Relaxed structures: Sb(0001) on CaF2(110) (fluorite structure)

The metal film is strained to fit the substrate, and the learned potential PET-MAD placed it. DFT then relaxed the substrate's upper half and the film's two nearest planes, with the rest of the film rigid.

The substrate's slab alone (30 Ca and 60 F atoms), relaxed in r2SCAN+rVV10:
90
Lattice="7.6596 0 0 0 16.2485 0 0 0 31.2661" pbc="T T F"
F 1.915 1.294 5.5
F 5.745 1.294 5.5
F 1.915 4.127 5.501
F 5.745 4.127 5.501
F 1.915 6.711 5.5
F 5.745 6.711 5.5
F 1.915 9.543 5.501
F 5.745 9.543 5.501
F 1.915 12.127 5.5
F 5.745 12.127 5.5
F 1.915 14.96 5.501
F 5.745 14.96 5.501
Ca 0 0.003 5.657
Ca 3.83 0.003 5.657
Ca 0 5.419 5.657
Ca 3.83 5.419 5.657
Ca 0 10.835 5.657
Ca 3.83 10.835 5.657
F 0 1.362 7.443
F 3.83 1.362 7.443
Ca 1.915 2.71 7.361
Ca 5.745 2.71 7.361
F 0 4.058 7.443
F 3.83 4.058 7.443
F 0 6.779 7.443
F 3.83 6.779 7.443
Ca 1.915 8.126 7.361
Ca 5.745 8.126 7.361
F 0 9.475 7.443
F 3.83 9.475 7.443
F 0 12.195 7.443
F 3.83 12.195 7.443
Ca 1.915 13.542 7.361
Ca 5.745 13.542 7.361
F 0 14.891 7.443
F 3.83 14.891 7.443
Ca 0 0 9.341
Ca 3.83 0 9.341
F 1.915 1.354 9.341
F 5.745 1.354 9.341
F 1.915 4.062 9.341
F 5.745 4.062 9.341
Ca 0 5.416 9.341
Ca 3.83 5.416 9.341
F 1.915 6.77 9.341
F 5.745 6.77 9.341
F 1.915 9.478 9.341
F 5.745 9.478 9.341
Ca 0 10.832 9.341
Ca 3.83 10.832 9.341
F 1.915 12.186 9.341
F 5.745 12.186 9.341
F 1.915 14.894 9.341
F 5.745 14.894 9.341
F 0 1.36 11.239
F 3.83 1.36 11.239
F 0 4.056 11.239
F 3.83 4.056 11.239
F 0 6.776 11.239
F 3.83 6.776 11.239
F 0 9.473 11.239
F 3.83 9.473 11.239
F 0 12.192 11.239
F 3.83 12.192 11.239
F 0 14.889 11.239
F 3.83 14.889 11.239
Ca 1.915 2.708 11.322
Ca 5.745 2.708 11.322
Ca 1.915 8.125 11.322
Ca 5.745 8.125 11.322
Ca 1.915 13.541 11.322
Ca 5.745 13.541 11.322
Ca 0 0.001 13.025
Ca 3.83 0.001 13.025
Ca 0 5.417 13.025
Ca 3.83 5.417 13.025
Ca 0 10.833 13.025
Ca 3.83 10.833 13.025
F 1.915 1.293 13.18
F 5.745 1.293 13.18
F 1.915 4.126 13.18
F 5.744 4.126 13.18
F 1.915 6.71 13.18
F 5.745 6.71 13.18
F 1.915 9.542 13.18
F 5.744 9.542 13.18
F 1.915 12.126 13.18
F 5.745 12.126 13.18
F 1.915 14.958 13.18
F 5.744 14.958 13.18

The strained film alone (48 Sb atoms), relaxed in r2SCAN+rVV10:
48
Lattice="7.6596 0 0 0 16.2485 0 0 0 31.2661" pbc="T T F"
Sb 3.441 0.042 15.155
Sb 7.27 2.073 15.155
Sb 3.441 4.104 15.155
Sb 7.27 6.135 15.155
Sb 3.441 8.166 15.155
Sb 7.27 10.197 15.155
Sb 3.441 12.229 15.155
Sb 7.27 14.26 15.155
Sb 0.928 0.042 16.694
Sb 4.758 2.073 16.694
Sb 0.928 4.104 16.694
Sb 4.758 6.135 16.694
Sb 0.928 8.166 16.694
Sb 4.758 10.198 16.694
Sb 0.928 12.229 16.694
Sb 4.758 14.26 16.694
Sb 6.249 0.044 19.102
Sb 2.419 2.076 19.102
Sb 6.249 4.107 19.102
Sb 2.419 6.138 19.102
Sb 6.249 8.169 19.102
Sb 2.419 10.2 19.102
Sb 6.249 12.231 19.102
Sb 2.419 14.262 19.102
Sb 3.696 0.044 20.612
Sb 7.526 2.076 20.612
Sb 3.696 4.107 20.612
Sb 7.526 6.138 20.612
Sb 3.696 8.169 20.612
Sb 7.526 10.2 20.612
Sb 3.696 12.231 20.612
Sb 7.526 14.262 20.612
Sb 1.143 0.045 22.883
Sb 4.972 2.076 22.883
Sb 1.143 4.107 22.883
Sb 4.972 6.138 22.883
Sb 1.143 8.169 22.883
Sb 4.972 10.2 22.883
Sb 1.143 12.231 22.883
Sb 4.972 14.262 22.883
Sb 6.249 0.044 24.393
Sb 2.419 2.076 24.393
Sb 6.249 4.107 24.393
Sb 2.419 6.138 24.393
Sb 6.249 8.169 24.393
Sb 2.419 10.2 24.393
Sb 6.249 12.231 24.393
Sb 2.419 14.262 24.393
